Relaxed structures from a DFT study of an adatom of Pt on free-standing monolayer phosphorene

They can include metastable forms and reference structures, such as a clean host or a free molecule. Learned potentials proposed many of the starting structures, and made any amorphous part.

A slab (P144Pt, charge -1, net moment 1 μB), relaxed in HSE06:
145
Lattice="19.7035 0 0 0 27.4992 0 0 0 18" pbc="T T F"
P 1.695 25.606 7.2
P 4.923 11.847 7.348
P 8.208 11.85 7.347
P 11.489 11.849 7.348
P 3.279 13.315 7.313
P 6.564 13.318 7.312
P 9.848 13.321 7.313
P 13.132 13.317 7.313
P 16.418 13.314 7.314
P 19.7 13.313 7.314
P 1.64 16.445 7.269
P 4.923 16.447 7.276
P 8.202 16.445 7.277
P 11.479 16.442 7.275
P 14.765 16.441 7.271
P 18.052 16.443 7.267
P 3.281 17.918 7.277
P 6.563 17.919 7.285
P 9.841 17.918 7.279
P 13.122 17.912 7.275
P 16.406 17.911 7.271
P 19.697 17.912 7.268
P 1.657 21.036 7.312
P 4.934 21.042 7.339
P 14.745 21.027 7.32
P 18.021 21.003 7.288
P 11.477 21.062 7.345
P 19.674 22.465 7.303
P 6.577 8.749 7.446
P 1.638 11.843 7.352
P 14.774 11.847 7.351
P 18.059 11.843 7.353
P 8.196 21.072 7.355
P 3.293 22.514 7.418
P 6.553 22.538 7.398
P 9.841 22.535 7.4
P 13.126 22.522 7.381
P 16.391 22.493 7.369
P 1.643 7.258 7.538
P 4.936 7.278 7.497
P 8.212 7.272 7.503
P 11.496 7.27 7.509
P 14.772 7.271 7.51
P 18.06 7.258 7.547
P -0.001 8.724 7.478
P 3.28 8.732 7.463
P 9.855 8.737 7.456
P 13.133 8.743 7.456
P 16.422 8.73 7.471
P 18.043 25.611 7.483
P 4.883 25.718 7.549
P 8.206 25.657 7.522
P 11.507 25.662 7.535
P 8.203 2.706 7.645
P 3.285 4.185 7.645
P 6.56 4.173 7.622
P 9.855 4.16 7.625
P 13.151 4.153 7.643
P 14.829 25.703 7.579
P 6.566 27.131 7.588
P 9.854 27.122 7.584
P 13.153 27.128 7.622
P 3.224 27.16 7.596
P 4.917 2.703 7.655
P 11.501 2.696 7.655
P 14.798 2.694 7.687
P 18.095 2.717 7.747
P 16.429 4.174 7.66
P 19.696 4.221 7.674
P 16.486 27.156 7.673
P 1.61 2.74 7.785
P 0.051 26.932 7.857
P 1.58 24.724 9.246
P 4.927 11.095 9.45
P 8.21 11.098 9.45
P 3.278 14.174 9.375
P 6.562 14.172 9.376
P 9.846 14.17 9.377
P 13.129 14.173 9.375
P 16.415 14.175 9.374
P 19.698 14.176 9.374
P 1.637 15.642 9.352
P 4.921 15.639 9.357
P 8.204 15.638 9.359
P 11.486 15.638 9.358
P 14.77 15.639 9.355
P 18.056 15.642 9.352
P 3.274 18.719 9.361
P 6.562 18.711 9.373
P 9.841 18.717 9.366
P 13.121 18.705 9.362
P 16.405 18.71 9.356
P 19.693 18.713 9.351
P 1.628 20.185 9.372
P 4.921 20.18 9.394
P 8.199 20.182 9.404
P 11.485 20.178 9.397
P 14.76 20.174 9.381
P 18.049 20.177 9.359
P 19.687 23.228 9.383
P -0.001 9.629 9.519
P 3.286 9.627 9.509
P 6.57 9.63 9.497
P 9.851 9.63 9.503
P 13.132 9.631 9.504
P 16.414 9.63 9.515
P 1.643 11.094 9.456
P 11.491 11.098 9.451
P 14.774 11.098 9.455
P 18.059 11.094 9.458
P 16.409 23.202 9.483
P 3.277 23.271 9.522
P 6.545 23.298 9.501
P 9.843 23.281 9.504
P 13.136 23.269 9.489
P 18.061 24.705 9.505
P 4.942 6.549 9.604
P 8.212 6.523 9.609
P 11.493 6.521 9.615
P 14.769 6.537 9.617
P 11.497 24.738 9.565
P 14.802 24.705 9.58
P 4.9 24.764 9.572
P 8.201 24.751 9.559
P 6.552 0.389 9.677
P 9.842 0.397 9.681
P 13.135 0.39 9.714
P 4.892 1.821 9.705
P 8.194 1.862 9.713
P 11.49 1.861 9.725
P 0.001 5.087 9.725
P 3.313 5.073 9.696
P 6.567 5.061 9.669
P 9.851 5.054 9.668
P 13.137 5.058 9.683
P 16.406 5.068 9.71
P 1.665 6.54 9.654
P 18.045 6.545 9.665
P 3.083 0.432 9.753
P 16.5 0.455 9.785
P 14.784 1.848 9.76
P 1.803 2.249 9.944
P 17.929 2.152 9.901
Pt 0.647 26.659 10.1
P 0.028 1.242 10.8

A slab (P144Pt, charge -1, net moment 1 μB), relaxed in HSE06:
145
Lattice="19.7035 0 0 0 27.4992 0 0 0 18" pbc="T T F"
P 18.062 2.796 7.344
P 0.038 4.224 7.425
P 16.383 4.225 7.424
P 18.062 7.301 7.446
P 18.062 25.604 7.383
P 1.636 2.703 7.479
P 4.926 2.695 7.491
P 8.21 2.694 7.492
P 11.493 2.695 7.491
P 14.784 2.704 7.479
P 3.287 4.164 7.475
P 6.569 4.162 7.487
P 9.851 4.161 7.487
P 13.132 4.164 7.475
P 1.647 7.299 7.456
P 4.928 7.291 7.467
P 8.21 7.287 7.473
P 11.492 7.291 7.467
P 14.773 7.299 7.455
P 0.004 8.767 7.454
P 3.29 8.765 7.463
P 6.57 8.758 7.469
P 9.849 8.758 7.469
P 13.13 8.765 7.463
P 16.417 8.767 7.453
P 1.642 11.873 7.461
P 4.927 11.873 7.465
P 8.21 11.871 7.466
P 11.493 11.873 7.465
P 14.779 11.873 7.461
P 18.062 11.872 7.46
P 0 13.341 7.461
P 3.284 13.34 7.463
P 6.569 13.34 7.466
P 9.851 13.34 7.465
P 13.136 13.34 7.462
P 16.421 13.341 7.461
P 4.927 16.448 7.462
P 8.21 16.45 7.463
P 11.493 16.448 7.462
P 18.062 16.448 7.461
P 1.641 16.45 7.461
P 14.78 16.45 7.46
P -0.002 17.918 7.46
P 3.285 17.916 7.461
P 6.568 17.918 7.462
P 9.852 17.918 7.462
P 13.135 17.916 7.46
P 16.422 17.918 7.459
P 1.646 21.019 7.455
P 4.927 21.032 7.463
P 8.21 21.033 7.464
P 11.493 21.032 7.462
P 14.774 21.019 7.454
P 18.062 21.03 7.468
P 0.006 22.492 7.471
P 3.281 22.495 7.462
P 6.568 22.501 7.468
P 9.852 22.501 7.468
P 13.139 22.494 7.461
P 16.414 22.492 7.471
P 1.63 25.62 7.496
P 4.922 25.618 7.481
P 8.21 25.62 7.483
P 11.497 25.618 7.48
P 14.79 25.62 7.494
P 3.275 27.083 7.486
P 6.565 27.086 7.489
P 9.854 27.086 7.489
P 13.145 27.083 7.485
P 16.429 27.085 7.473
P 19.696 27.085 7.473
P 18.061 2.03 9.438
P -0.001 5.011 9.522
P 16.42 5.011 9.521
P 1.643 6.477 9.539
P 4.924 6.469 9.55
P 11.496 6.47 9.549
P 14.777 6.477 9.538
P 18.062 6.479 9.528
P 0 9.582 9.541
P 3.285 9.584 9.546
P 9.853 9.584 9.55
P 13.135 9.584 9.546
P 16.42 9.581 9.54
P 18.062 11.05 9.543
P 1.641 11.05 9.544
P 4.926 11.053 9.548
P 8.21 11.05 9.549
P 11.494 11.053 9.548
P 14.779 11.05 9.544
P 0 14.161 9.545
P 3.283 14.161 9.546
P 6.568 14.162 9.547
P 9.853 14.162 9.547
P 13.137 14.161 9.545
P 16.42 14.161 9.545
P 1.642 15.63 9.545
P 4.925 15.63 9.546
P 8.21 15.63 9.546
P 11.495 15.63 9.545
P 14.778 15.63 9.545
P 18.062 15.629 9.546
P 0.001 18.737 9.546
P 3.285 18.737 9.544
P 6.567 18.74 9.544
P 9.853 18.74 9.543
P 13.135 18.737 9.544
P 16.418 18.737 9.545
P 1.644 20.204 9.541
P 4.925 20.207 9.544
P 8.21 20.207 9.544
P 11.496 20.207 9.544
P 14.776 20.204 9.54
P 3.28 23.313 9.548
P 13.141 23.313 9.547
P 18.062 24.737 9.48
P 3.269 0.406 9.567
P 6.563 0.405 9.572
P 9.857 0.406 9.572
P 13.151 0.406 9.565
P 16.533 0.464 9.556
P 19.59 0.465 9.555
P 1.631 1.878 9.57
P 4.916 1.872 9.574
P 8.21 1.871 9.573
P 11.504 1.872 9.573
P 14.789 1.878 9.569
P 3.28 5.003 9.551
P 6.566 5.001 9.562
P 9.854 5.001 9.561
P 13.14 5.003 9.55
P 8.21 6.467 9.556
P 6.567 9.584 9.55
P 18.062 20.203 9.551
P 0.018 23.296 9.563
P 6.567 23.318 9.552
P 9.854 23.318 9.551
P 16.401 23.297 9.562
P 1.643 24.787 9.576
P 4.92 24.782 9.557
P 8.21 24.786 9.559
P 11.5 24.782 9.556
P 14.777 24.787 9.574
Pt 18.064 26.599 10.656

A slab (P144Pt, charge -2), relaxed in HSE06:
145
Lattice="19.7035 0 0 0 27.4992 0 0 0 18" pbc="T T F"
P 4.919 16.441 7.231
P 8.207 16.419 7.227
P 11.484 16.418 7.226
P 14.773 16.44 7.229
P 1.636 16.453 7.233
P 18.056 16.453 7.232
P 3.283 17.919 7.235
P 6.57 17.9 7.23
P 9.846 17.891 7.221
P 13.121 17.899 7.228
P 16.409 17.919 7.233
P 19.698 17.924 7.236
P 4.947 20.98 7.249
P 14.743 20.976 7.244
P 1.635 11.845 7.298
P 4.918 11.848 7.292
P 8.204 11.848 7.288
P 11.489 11.848 7.288
P 14.775 11.848 7.291
P 18.059 11.845 7.297
P 3.275 13.316 7.263
P 6.561 13.317 7.259
P 9.846 13.317 7.26
P 13.133 13.317 7.259
P 16.418 13.316 7.263
P 19.699 13.317 7.265
P 1.656 21.039 7.268
P 8.203 21.034 7.28
P 11.489 21.034 7.279
P 18.035 21.039 7.268
P 6.554 22.491 7.306
P 9.846 22.499 7.316
P 13.138 22.49 7.303
P 19.698 22.497 7.303
P 1.689 25.584 7.317
P 18.004 25.584 7.314
P 4.929 7.276 7.423
P 8.204 7.274 7.422
P 11.49 7.274 7.421
P 14.766 7.276 7.422
P 3.274 8.731 7.396
P 6.568 8.749 7.376
P 9.848 8.739 7.38
P 13.127 8.749 7.376
P 16.42 8.731 7.396
P 19.699 8.719 7.412
P 3.32 22.485 7.351
P 16.369 22.485 7.352
P 8.196 25.651 7.441
P 11.497 25.651 7.441
P 6.552 4.16 7.545
P 9.848 4.156 7.535
P 13.143 4.159 7.546
P 1.639 7.254 7.472
P 18.054 7.253 7.472
P 4.87 25.684 7.502
P 14.823 25.683 7.502
P 6.546 27.111 7.529
P 9.847 27.113 7.497
P 13.148 27.109 7.53
P 4.905 2.699 7.584
P 8.198 2.698 7.558
P 11.497 2.697 7.558
P 14.79 2.698 7.583
P 3.274 4.179 7.577
P 16.421 4.179 7.58
P 19.699 4.226 7.603
P 3.221 27.144 7.559
P 16.472 27.143 7.56
P 1.601 2.731 7.706
P 18.095 2.731 7.704
P 19.698 26.939 7.69
P 3.276 14.17 9.326
P 6.56 14.162 9.325
P 9.846 14.151 9.329
P 13.133 14.162 9.324
P 16.417 14.17 9.326
P 19.698 14.173 9.328
P 1.636 15.64 9.313
P 4.921 15.633 9.312
P 8.207 15.622 9.311
P 11.485 15.622 9.311
P 14.772 15.633 9.311
P 18.056 15.64 9.312
P 3.278 18.728 9.315
P 6.564 18.696 9.313
P 9.846 18.698 9.303
P 13.128 18.694 9.311
P 16.413 18.727 9.313
P 19.697 18.732 9.317
P 1.637 20.201 9.332
P 4.935 20.179 9.324
P 8.205 20.162 9.335
P 11.488 20.161 9.334
P 14.756 20.179 9.32
P 18.054 20.202 9.331
P 3.283 9.619 9.444
P 6.565 9.621 9.43
P 9.847 9.621 9.431
P 13.129 9.621 9.43
P 16.411 9.619 9.444
P 1.639 11.084 9.398
P 4.923 11.087 9.391
P 8.206 11.088 9.387
P 11.488 11.088 9.387
P 14.771 11.088 9.391
P 18.055 11.085 9.398
P 3.269 23.216 9.436
P 16.422 23.212 9.436
P 6.542 23.268 9.405
P 9.846 23.264 9.408
P 13.152 23.268 9.403
P 19.698 23.277 9.374
P 1.526 24.853 9.405
P 18.171 24.856 9.402
P 4.933 6.539 9.527
P 8.208 6.518 9.524
P 11.488 6.518 9.524
P 14.761 6.539 9.526
P 19.699 9.619 9.455
P 4.881 24.698 9.508
P 8.195 24.718 9.464
P 11.498 24.716 9.462
P 14.812 24.696 9.508
P 6.556 0.386 9.614
P 9.847 0.393 9.591
P 13.138 0.385 9.614
P 4.909 1.841 9.648
P 14.786 1.839 9.647
P 8.199 1.858 9.626
P 11.495 1.857 9.626
P 3.304 5.063 9.631
P 6.563 5.057 9.588
P 9.848 5.051 9.578
P 13.133 5.056 9.589
P 16.391 5.062 9.633
P 1.661 6.539 9.588
P 18.033 6.539 9.589
P 3.163 0.47 9.683
P 16.533 0.468 9.684
P 19.699 5.085 9.654
P 1.794 2.228 9.864
P 17.904 2.226 9.863
Pt 19.692 26.66 9.971
P 19.701 1.343 10.779

A slab (P144Pt), relaxed in rev-vdW-DF2:
145
Lattice="19.8523 0 0 0 27.2467 0 0 0 18" pbc="T T F"
P 18.198 2.753 7.306
P 1.655 2.664 7.444
P 14.889 2.664 7.445
P 0.041 4.208 7.382
P 3.32 4.151 7.435
P 13.224 4.151 7.436
P 16.502 4.209 7.382
P 1.665 7.213 7.401
P 4.967 7.204 7.42
P 8.272 7.202 7.428
P 11.576 7.204 7.421
P 14.879 7.213 7.401
P 18.198 7.212 7.39
P 0.005 8.703 7.395
P 3.319 8.705 7.408
P 6.621 8.697 7.42
P 9.923 8.697 7.42
P 13.224 8.705 7.409
P 16.539 8.703 7.395
P 1.657 11.744 7.398
P 4.966 11.744 7.41
P 8.272 11.742 7.414
P 11.577 11.744 7.411
P 14.887 11.744 7.399
P 18.198 11.744 7.393
P 0.001 13.237 7.399
P 3.312 13.237 7.405
P 6.62 13.238 7.413
P 9.924 13.238 7.413
P 13.232 13.237 7.406
P 16.542 13.237 7.399
P 1.658 16.28 7.403
P 4.968 16.277 7.412
P 8.272 16.28 7.417
P 11.576 16.277 7.413
P 14.886 16.28 7.404
P 18.198 16.279 7.399
P 0.001 17.772 7.409
P 3.315 17.772 7.414
P 6.619 17.774 7.42
P 9.925 17.774 7.42
P 13.229 17.772 7.415
P 16.542 17.772 7.409
P 1.67 20.801 7.41
P 4.97 20.823 7.434
P 8.272 20.828 7.44
P 11.574 20.823 7.435
P 14.874 20.801 7.411
P 18.198 20.817 7.42
P 0.014 22.3 7.439
P 3.311 22.31 7.436
P 13.233 22.31 7.437
P 16.529 22.3 7.439
P 18.198 25.354 7.377
P 4.966 2.65 7.466
P 8.272 2.646 7.471
P 11.578 2.65 7.467
P 6.621 4.14 7.454
P 9.923 4.14 7.454
P 6.619 22.321 7.451
P 9.925 22.321 7.452
P 1.643 25.37 7.497
P 4.959 25.364 7.476
P 8.272 25.366 7.477
P 11.585 25.364 7.477
P 14.901 25.37 7.497
P 3.301 26.856 7.482
P 6.614 26.857 7.48
P 9.93 26.857 7.48
P 13.243 26.856 7.483
P 16.55 26.86 7.491
P 19.846 26.86 7.49
P 18.198 2.058 9.447
P 0.002 4.954 9.518
P 16.542 4.954 9.518
P 1.656 6.447 9.528
P 4.962 6.439 9.549
P 11.581 6.439 9.55
P 14.887 6.447 9.529
P 18.198 6.446 9.517
P -0.001 9.475 9.522
P 3.309 9.479 9.533
P 6.617 9.479 9.543
P 9.927 9.479 9.544
P 13.234 9.48 9.534
P 16.545 9.475 9.522
P 1.652 10.97 9.524
P 4.963 10.974 9.537
P 8.272 10.971 9.541
P 11.58 10.974 9.538
P 14.891 10.97 9.525
P 18.198 10.969 9.519
P 0 14.008 9.525
P 3.307 14.009 9.532
P 6.618 14.009 9.539
P 9.925 14.009 9.54
P 13.236 14.009 9.533
P 16.544 14.008 9.526
P 1.653 15.502 9.527
P 4.963 15.501 9.537
P 8.272 15.503 9.542
P 11.581 15.501 9.538
P 14.89 15.502 9.528
P 18.198 15.501 9.523
P 0.001 18.537 9.536
P 3.312 18.536 9.543
P 6.618 18.541 9.549
P 9.926 18.541 9.549
P 13.231 18.536 9.544
P 16.543 18.537 9.537
P 1.658 20.028 9.534
P 14.886 20.028 9.535
P 18.198 20.029 9.537
P 18.198 24.486 9.489
P 3.294 0.402 9.6
P 6.612 0.39 9.604
P 9.931 0.39 9.604
P 13.25 0.402 9.6
P 16.658 0.474 9.602
P 19.739 0.475 9.6
P 1.654 1.909 9.586
P 4.958 1.887 9.598
P 8.272 1.881 9.6
P 11.585 1.887 9.598
P 14.89 1.909 9.586
P 3.306 4.949 9.551
P 6.616 4.944 9.569
P 9.927 4.944 9.569
P 13.237 4.949 9.552
P 8.272 6.436 9.557
P 4.963 20.033 9.555
P 8.272 20.034 9.559
P 11.581 20.033 9.556
P 0.024 23.035 9.575
P 16.52 23.035 9.575
P 3.307 23.069 9.571
P 6.617 23.081 9.583
P 9.926 23.081 9.583
P 13.236 23.069 9.573
P 1.652 24.562 9.61
P 4.957 24.569 9.593
P 8.272 24.576 9.596
P 11.587 24.569 9.594
P 14.892 24.562 9.61
Pt 18.201 26.343 10.694

A slab (P144Pt, charge -1, net moment 1 μB), relaxed in rev-vdW-DF2:
145
Lattice="19.8523 0 0 0 27.2467 0 0 0 18" pbc="T T F"
P 18.198 16.277 7.347
P 18.143 25.3 7.257
P 0.004 8.672 7.447
P 3.309 8.679 7.45
P 6.622 8.689 7.439
P 9.922 8.678 7.437
P 13.216 8.701 7.415
P 16.546 8.68 7.429
P 1.658 11.732 7.373
P 4.966 11.736 7.378
P 8.274 11.738 7.374
P 11.576 11.737 7.367
P 14.889 11.736 7.36
P 18.202 11.732 7.364
P 0.005 13.226 7.356
P 3.311 13.227 7.363
P 6.62 13.23 7.366
P 9.925 13.235 7.361
P 13.233 13.228 7.354
P 16.547 13.226 7.352
P 1.665 16.278 7.355
P 4.977 16.275 7.37
P 8.281 16.283 7.373
P 11.576 16.283 7.367
P 14.884 16.281 7.355
P 0.005 17.767 7.374
P 3.324 17.767 7.387
P 6.627 17.774 7.394
P 9.929 17.783 7.395
P 13.23 17.776 7.389
P 16.541 17.77 7.377
P 1.709 20.756 7.39
P 14.866 20.826 7.444
P 18.18 20.796 7.409
P 0.04 22.238 7.401
P 1.66 7.181 7.511
P 4.971 7.193 7.48
P 8.268 7.188 7.483
P 11.577 7.189 7.468
P 14.872 7.206 7.452
P 18.198 7.182 7.494
P 4.992 20.816 7.456
P 8.278 20.857 7.48
P 11.578 20.863 7.477
P 3.327 22.294 7.498
P 6.617 22.339 7.527
P 13.238 22.348 7.518
P 16.53 22.303 7.508
P 9.925 22.354 7.532
P 14.901 2.638 7.64
P 3.314 4.146 7.63
P 6.607 4.113 7.628
P 9.921 4.117 7.608
P 13.239 4.126 7.605
P 0.015 4.208 7.615
P 16.527 4.164 7.591
P 1.655 25.343 7.64
P 8.246 25.395 7.638
P 11.571 25.392 7.607
P 14.92 25.46 7.622
P 13.224 26.895 7.647
P 16.61 26.905 7.65
P 4.947 2.632 7.693
P 8.265 2.629 7.669
P 11.585 2.637 7.654
P 1.625 2.673 7.697
P 18.229 2.705 7.719
P 4.898 25.438 7.693
P 6.587 26.887 7.707
P 9.911 26.884 7.658
P 3.229 26.917 7.782
P 19.769 26.688 7.924
P 18.24 24.392 9.345
P 9.927 9.507 9.548
P 13.231 9.509 9.532
P 16.54 9.506 9.54
P 1.655 10.996 9.519
P 4.966 11.001 9.523
P 8.275 10.998 9.518
P 11.579 11 9.51
P 14.887 10.996 9.503
P 18.195 10.996 9.509
P 0.001 14.009 9.486
P 3.31 14.009 9.494
P 6.623 14.005 9.498
P 9.929 14.005 9.493
P 13.238 14.004 9.484
P 16.546 14.007 9.481
P 1.656 15.499 9.485
P 4.968 15.495 9.499
P 8.276 15.497 9.5
P 11.584 15.495 9.492
P 14.891 15.496 9.48
P 18.199 15.498 9.476
P 0.004 18.505 9.517
P 3.32 18.502 9.534
P 6.627 18.507 9.541
P 9.932 18.521 9.54
P 13.235 18.511 9.536
P 16.543 18.508 9.519
P 1.663 19.99 9.521
P 18.201 19.995 9.527
P 0.019 22.921 9.54
P 4.975 6.503 9.637
P 8.274 6.48 9.64
P 11.58 6.481 9.625
P 14.869 6.521 9.606
P -0.002 9.508 9.555
P 3.313 9.51 9.56
P 6.62 9.509 9.552
P 4.974 19.996 9.571
P 8.274 20.007 9.583
P 11.587 20.009 9.579
P 14.889 20 9.553
P 3.325 5.016 9.732
P 6.615 4.997 9.715
P 9.928 4.99 9.697
P 13.241 5.002 9.694
P 16.506 5.023 9.694
P 19.848 5.022 9.721
P 1.668 6.506 9.678
P 18.174 6.501 9.657
P 3.314 22.957 9.669
P 6.61 23.046 9.685
P 16.51 23.008 9.666
P 9.927 23.062 9.685
P 13.246 23.075 9.671
P 1.63 24.455 9.71
P 8.26 24.545 9.737
P 11.582 24.559 9.714
P 14.905 24.568 9.703
P 6.616 0.391 9.839
P 9.936 0.39 9.798
P 13.254 0.382 9.779
P 16.768 0.443 9.83
P 14.933 1.838 9.769
P 4.963 1.89 9.844
P 8.278 1.886 9.812
P 11.597 1.885 9.794
P 4.924 24.501 9.759
P 3.232 0.471 9.921
P 1.783 2.184 9.909
P 18.045 2.306 9.927
Pt 19.108 26.403 10.152
P 19.826 1.219 10.743

A slab (P144Pt, charge -2), relaxed in rev-vdW-DF2:
145
Lattice="19.8523 0 0 0 27.2467 0 0 0 18" pbc="T T F"
P 4.962 11.736 7.349
P 8.276 11.736 7.348
P 11.576 11.736 7.348
P 14.89 11.736 7.349
P 0 13.225 7.336
P 3.305 13.225 7.334
P 6.619 13.226 7.332
P 9.926 13.233 7.334
P 13.233 13.226 7.332
P 16.547 13.225 7.335
P 1.658 16.276 7.315
P 4.97 16.274 7.32
P 8.282 16.268 7.325
P 11.571 16.268 7.325
P 14.883 16.274 7.321
P 18.194 16.276 7.315
P 0 17.766 7.331
P 3.316 17.768 7.338
P 6.628 17.763 7.339
P 9.926 17.773 7.341
P 13.224 17.763 7.34
P 16.537 17.768 7.338
P 0 22.232 7.348
P 4.974 7.207 7.448
P 14.879 7.207 7.449
P 0 8.677 7.437
P 3.305 8.684 7.424
P 6.627 8.701 7.41
P 9.926 8.689 7.417
P 13.225 8.701 7.41
P 16.547 8.685 7.424
P 1.652 11.731 7.351
P 18.201 11.731 7.351
P 1.698 20.78 7.354
P 4.99 20.823 7.389
P 14.862 20.823 7.39
P 18.155 20.78 7.355
P 8.278 20.86 7.422
P 11.574 20.86 7.422
P 1.704 25.337 7.431
P 18.148 25.337 7.431
P 1.655 7.187 7.485
P 8.273 7.198 7.455
P 11.58 7.198 7.455
P 18.197 7.187 7.485
P 3.326 22.309 7.474
P 6.617 22.341 7.472
P 13.236 22.341 7.473
P 16.526 22.309 7.474
P 9.926 22.357 7.478
P 8.268 2.645 7.627
P 11.584 2.645 7.627
P 4.949 2.654 7.629
P 14.903 2.654 7.629
P 6.613 4.133 7.585
P 9.926 4.132 7.578
P 13.239 4.133 7.585
P 0 4.207 7.598
P 3.312 4.167 7.588
P 16.54 4.167 7.588
P 8.266 25.408 7.588
P 11.586 25.408 7.588
P 4.908 25.461 7.639
P 14.944 25.461 7.639
P 9.926 26.901 7.631
P 1.625 2.693 7.685
P 18.227 2.693 7.686
P 3.237 26.935 7.704
P 6.604 26.894 7.662
P 13.248 26.895 7.662
P 16.615 26.935 7.705
P 0 26.691 7.879
P 3.314 9.511 9.541
P 6.619 9.513 9.529
P 9.926 9.515 9.533
P 13.233 9.513 9.53
P 16.539 9.511 9.541
P 1.657 10.999 9.504
P 4.965 11.003 9.498
P 8.272 11.004 9.497
P 11.58 11.004 9.497
P 14.887 11.003 9.499
P 18.195 10.999 9.504
P 0 14.018 9.466
P 3.309 14.015 9.465
P 6.616 14.01 9.463
P 9.926 14.008 9.468
P 13.236 14.01 9.463
P 16.543 14.015 9.465
P 1.656 15.505 9.453
P 4.965 15.503 9.455
P 8.272 15.498 9.46
P 11.58 15.498 9.46
P 14.887 15.503 9.456
P 18.197 15.505 9.453
P 0 18.514 9.473
P 3.319 18.511 9.481
P 6.619 18.51 9.485
P 9.926 18.516 9.486
P 13.233 18.511 9.485
P 16.533 18.511 9.481
P 1.66 19.998 9.481
P 4.971 20.005 9.505
P 8.27 20.002 9.524
P 11.582 20.002 9.524
P 14.881 20.005 9.506
P 18.193 19.998 9.481
P 0 22.946 9.473
P 1.6 24.477 9.522
P 18.251 24.476 9.521
P 4.977 6.515 9.607
P 8.274 6.487 9.614
P 11.578 6.487 9.614
P 14.876 6.516 9.607
P 0 9.513 9.551
P 3.33 22.96 9.639
P 16.522 22.961 9.639
P 6.602 23.062 9.634
P 9.926 23.051 9.636
P 13.25 23.062 9.635
P 0 5.03 9.711
P 3.334 5.021 9.699
P 6.613 5.007 9.68
P 9.926 4.998 9.674
P 13.239 5.008 9.68
P 16.518 5.022 9.699
P 1.674 6.509 9.655
P 18.178 6.509 9.655
P 4.926 24.524 9.708
P 8.266 24.54 9.682
P 11.586 24.54 9.683
P 14.926 24.524 9.708
P 6.606 0.41 9.792
P 9.926 0.407 9.773
P 13.246 0.41 9.792
P 4.949 1.898 9.776
P 8.268 1.902 9.773
P 11.584 1.902 9.773
P 14.903 1.898 9.777
P 3.2 0.494 9.866
P 16.652 0.494 9.867
P 1.786 2.249 9.905
P 18.066 2.25 9.906
Pt -0.001 26.254 10.197
P 0 1.182 10.685
